Relaxed structures from a DFT study of these cases:
- C in place of one Al atom in the top plane of the Al-terminated RuAl(100) surface
- C in place of one Al atom 2.8 Å below the Al-terminated RuAl(100) surface
- C in place of one Al atom 5.8 Å below the Al-terminated RuAl(100) surface

They can include metastable forms, forms that only their symmetry keeps from distorting, and reference structures, such as a clean host or a free molecule. Many lattices were held, and may come from another functional. Learned potentials proposed many of the starting structures, and made any amorphous part.

A slab (39 Al, 1 C and 32 Ru atoms), relaxed in rev-vdW-DF2 with the first 24 atoms held:
72
Lattice="8.4615 0 0 0 8.4615 0 0 0 25.5" pbc="T T F"
Al 0 0 5.5
Al 4.231 0 5.5
Al 2.115 2.115 5.5
Al 6.346 2.115 5.5
Al 0 4.231 5.5
Al 4.231 4.231 5.5
Al 2.115 6.346 5.5
Al 6.346 6.346 5.5
Ru 2.115 0 6.996
Ru 6.346 0 6.996
Ru 0 2.115 6.996
Ru 4.231 2.115 6.996
Ru 2.115 4.231 6.996
Ru 6.346 4.231 6.996
Ru 0 6.346 6.996
Ru 4.231 6.346 6.996
Al 0 0 8.492
Al 4.231 0 8.492
Al 2.115 2.115 8.492
Al 6.346 2.115 8.492
Al 0 4.231 8.492
Al 4.231 4.231 8.492
Al 2.115 6.346 8.492
Al 6.346 6.346 8.492
Ru 2.115 0 9.99
Ru 6.346 0 9.99
Ru 0 2.118 9.985
Ru 4.231 2.116 9.99
Ru 2.113 4.231 9.985
Ru 6.348 4.231 9.985
Ru 0 6.344 9.985
Ru 4.231 6.346 9.99
Al 0 0 11.465
Al 4.231 0 11.468
Al 2.113 2.118 11.476
Al 6.348 2.118 11.476
Al 0 4.231 11.477
Al 4.231 4.231 11.465
Al 2.113 6.344 11.476
Al 6.348 6.344 11.476
Ru 2.09 0 12.972
Ru 6.371 0.001 12.972
Ru 0 2.114 12.973
Ru 4.231 2.141 12.972
Ru 2.117 4.231 12.973
Ru 6.343 4.231 12.973
Ru 0 6.349 12.973
Ru 4.231 6.322 12.972
Al 4.231 0.001 14.254
Al 0 0 14.469
Al 2.111 2.119 14.454
Al 6.35 2.12 14.454
Al 0 4.231 14.452
Al 4.23 4.231 14.469
Al 2.111 6.342 14.454
Al 6.35 6.342 14.454
Ru 0 2.086 16.016
Ru 2.145 4.23 16.015
Ru 6.317 4.23 16.015
Ru 0 6.375 16.015
Ru 2.224 0 16.086
Ru 6.238 0 16.086
Ru 4.231 2.007 16.085
Ru 4.231 6.455 16.086
C 4.231 0 16.373
Al 0 0 17.309
Al 2.085 2.146 17.323
Al 6.377 2.146 17.323
Al 0 4.231 17.257
Al 4.231 4.231 17.309
Al 2.085 6.315 17.322
Al 6.377 6.315 17.322

A slab (39 Al, 1 C and 32 Ru atoms), relaxed in rev-vdW-DF2 with the first 24 atoms held:
72
Lattice="8.4615 0 0 0 8.4615 0 0 0 25.5" pbc="T T F"
Al 0 0 5.5
Al 4.231 0 5.5
Al 2.115 2.115 5.5
Al 6.346 2.115 5.5
Al 0 4.231 5.5
Al 4.231 4.231 5.5
Al 2.115 6.346 5.5
Al 6.346 6.346 5.5
Ru 2.115 0 6.996
Ru 6.346 0 6.996
Ru 0 2.115 6.996
Ru 4.231 2.115 6.996
Ru 2.115 4.231 6.996
Ru 6.346 4.231 6.996
Ru 0 6.346 6.996
Ru 4.231 6.346 6.996
Al 0 0 8.492
Al 4.231 0 8.492
Al 2.115 2.115 8.492
Al 6.346 2.115 8.492
Al 0 4.231 8.492
Al 4.231 4.231 8.492
Al 2.115 6.346 8.492
Al 6.346 6.346 8.492
Ru 2.087 0 9.984
Ru 6.375 0 9.984
Ru 0 2.119 10.001
Ru 4.231 2.144 9.984
Ru 2.112 4.231 10.001
Ru 6.35 4.231 10.001
Ru 0 6.342 10.001
Ru 4.231 6.317 9.984
Al 4.231 0 11.244
Al 0 0 11.503
Al 2.111 2.12 11.496
Al 6.35 2.12 11.497
Al 0 4.231 11.517
Al 4.231 4.231 11.503
Al 2.111 6.342 11.497
Al 6.351 6.342 11.497
Ru 2.223 0 13.039
Ru 6.239 0 13.04
Ru 4.231 2.008 13.039
Ru 0 2.083 12.994
Ru 2.147 4.231 12.994
Ru 6.315 4.231 12.994
Ru 0 6.378 12.994
Ru 4.231 6.453 13.039
C 4.231 0 13.325
Al 0.001 0 14.484
Al 2.104 2.127 14.498
Al 6.358 2.127 14.498
Al 0 4.231 14.464
Al 4.231 4.231 14.485
Al 2.104 6.335 14.498
Al 6.358 6.335 14.498
Ru 2.09 0 16.039
Ru 6.373 0 16.039
Ru 0 2.128 16.036
Ru 4.231 2.142 16.04
Ru 2.103 4.231 16.036
Ru 6.359 4.231 16.036
Ru 0.001 6.334 16.036
Ru 4.231 6.32 16.04
Al 4.231 0 17.18
Al 0.001 0.001 17.291
Al 2.122 2.109 17.3
Al 6.34 2.109 17.3
Al 0.001 4.231 17.315
Al 4.231 4.231 17.291
Al 2.122 6.353 17.3
Al 6.34 6.353 17.3

A slab (39 Al, 1 C and 32 Ru atoms), relaxed in rev-vdW-DF2 with the first 24 atoms held:
72
Lattice="8.4615 0 0 0 8.4615 0 0 0 25.5" pbc="T T F"
Al 0 0 5.5
Al 4.231 0 5.5
Al 2.115 2.115 5.5
Al 6.346 2.115 5.5
Al 0 4.231 5.5
Al 4.231 4.231 5.5
Al 2.115 6.346 5.5
Al 6.346 6.346 5.5
Ru 2.115 0 6.996
Ru 6.346 0 6.996
Ru 0 2.115 6.996
Ru 4.231 2.115 6.996
Ru 2.115 4.231 6.996
Ru 6.346 4.231 6.996
Ru 0 6.346 6.996
Ru 4.231 6.346 6.996
Al 0 0 8.492
Al 4.231 0 8.492
Al 2.115 2.115 8.492
Al 6.346 2.115 8.492
Al 0 4.231 8.492
Al 4.231 4.231 8.492
Al 2.115 6.346 8.492
Al 6.346 6.346 8.492
Ru 2.098 0.017 10.024
Ru 0.017 2.098 10.025
Ru 4.248 2.093 9.967
Ru 2.093 4.249 9.967
Ru 6.352 4.212 9.953
Ru 4.212 6.352 9.953
Ru 8.439 6.435 10.054
Ru 6.434 8.44 10.054
Al 2.148 2.148 11.461
Al 6.331 2.148 11.464
Al 4.204 4.205 11.465
Al 8.46 4.238 11.465
Al 6.166 6.167 11.468
Al 2.147 6.332 11.464
C 7.657 7.658 11.47
Al 4.237 8.461 11.466
Ru 2.093 0.019 12.894
Ru 0.018 2.095 12.894
Ru 8.434 6.435 12.883
Ru 6.433 8.435 12.883
Ru 4.249 2.092 12.97
Ru 6.346 4.207 12.981
Ru 2.091 4.25 12.969
Ru 4.206 6.347 12.981
Al 0.029 0.031 14.444
Al 2.115 2.117 14.431
Al 6.367 2.102 14.429
Al 4.216 4.217 14.436
Al 8.459 4.199 14.42
Al 6.332 6.333 14.433
Al 2.101 6.369 14.429
Al 4.197 8.46 14.42
Ru 8.454 6.345 15.938
Ru 6.342 8.456 15.938
Ru 2.11 0.001 16.003
Ru 4.229 2.109 15.997
Ru 8.46 2.113 16.003
Ru 2.106 4.232 15.997
Ru 6.342 4.225 15.992
Ru 4.222 6.344 15.992
Al 6.343 2.1 17.24
Al 4.225 4.228 17.248
Al 8.453 4.243 17.239
Al 2.097 6.345 17.24
Al 6.345 6.348 17.228
Al 8.446 8.449 17.235
Al 4.24 8.456 17.239
Al 2.115 2.118 17.253

A slab (39 Al, 1 C and 32 Ru atoms), relaxed in rev-vdW-DF2 with the first 24 atoms held:
72
Lattice="8.4615 0 0 0 8.4615 0 0 0 25.5" pbc="T T F"
Al 0 0 5.5
Al 4.231 0 5.5
Al 2.115 2.115 5.5
Al 6.346 2.115 5.5
Al 0 4.231 5.5
Al 4.231 4.231 5.5
Al 2.115 6.346 5.5
Al 6.346 6.346 5.5
Ru 2.115 0 6.996
Ru 6.346 0 6.996
Ru 0 2.115 6.996
Ru 4.231 2.115 6.996
Ru 2.115 4.231 6.996
Ru 6.346 4.231 6.996
Ru 0 6.346 6.996
Ru 4.231 6.346 6.996
Al 0 0 8.492
Al 4.231 0 8.492
Al 2.115 2.115 8.492
Al 6.346 2.115 8.492
Al 0 4.231 8.492
Al 4.231 4.231 8.492
Al 2.115 6.346 8.492
Al 6.346 6.346 8.492
Ru 2.083 0 9.998
Ru 6.379 0 9.998
Ru 0 2.083 9.998
Ru 4.231 2.114 9.976
Ru 2.115 4.231 9.976
Ru 6.347 4.231 9.976
Ru 4.231 6.347 9.976
Ru 0 6.379 9.998
Al 4.231 0 11.456
Al 2.145 2.144 11.463
Al 6.318 2.144 11.463
Al 0 4.23 11.456
Al 4.231 4.23 11.492
Al 2.145 6.317 11.463
Al 6.318 6.317 11.463
C 0.001 0 12.578
Ru 2.009 0 12.907
Ru 6.454 0 12.906
Ru 0.001 2.009 12.907
Ru 0.001 6.452 12.907
Ru 4.232 2.077 12.98
Ru 2.079 4.23 12.98
Ru 6.385 4.23 12.98
Ru 4.232 6.384 12.98
Al 4.232 4.23 14.441
Al 4.233 0 14.464
Al 2.117 2.115 14.458
Al 6.348 2.115 14.458
Al 0.001 4.231 14.464
Al 2.117 6.346 14.458
Al 6.348 6.346 14.458
Al 0.002 0 14.678
Ru 2.122 0 16.047
Ru 6.344 0 16.047
Ru 0.002 2.12 16.047
Ru 4.233 2.11 16.018
Ru 2.112 4.23 16.018
Ru 6.353 4.23 16.018
Ru 0.002 6.341 16.047
Ru 4.233 6.351 16.018
Al 4.233 0 17.299
Al 2.126 2.124 17.289
Al 6.34 2.124 17.288
Al 0.002 4.23 17.299
Al 4.233 4.23 17.264
Al 2.126 6.337 17.288
Al 6.339 6.337 17.288
Al 0.002 0 17.351
